Relaxed structures: Ba3Pt7B2

One point defect at a time was put into Ba3Pt7B2: Pt vacancy (13-fold site); Ba interstitial. The perfect cell has 36 atoms. Its lattice was held, and the atoms relaxed.

Ba3Pt7B2 (C2/m), relaxed in r2SCAN:
{"group": "C2/m", "cell": {"a": 9.872, "b": 5.7, "c": 8.561, "beta": 112.61}, "sites": [["B", "4i", 0.1707, 0.5, 0.011], ["Ba", "2a", 0, 0, 0], ["Ba", "4i", 0.1435, 0, 0.4306], ["Pt", "2d", 0, 0.5, 0.5], ["Pt", "4i", 0.0604, 0.5, 0.1887], ["Pt", "8j", 0.186, 0.2535, 0.8112]]}

Ba3Pt7B2 (C2/m), relaxed in PBEsol:
{"group": "C2/m", "cell": {"a": 9.779, "b": 5.646, "c": 8.454, "beta": 112.68}, "sites": [["B", "4i", 0.1701, 0.5, 0.0094], ["Ba", "2a", 0, 0, 0], ["Ba", "4i", 0.1434, 0, 0.4305], ["Pt", "2d", 0, 0.5, 0.5], ["Pt", "4i", 0.0611, 0.5, 0.1908], ["Pt", "8j", 0.1853, 0.2536, 0.809]]}
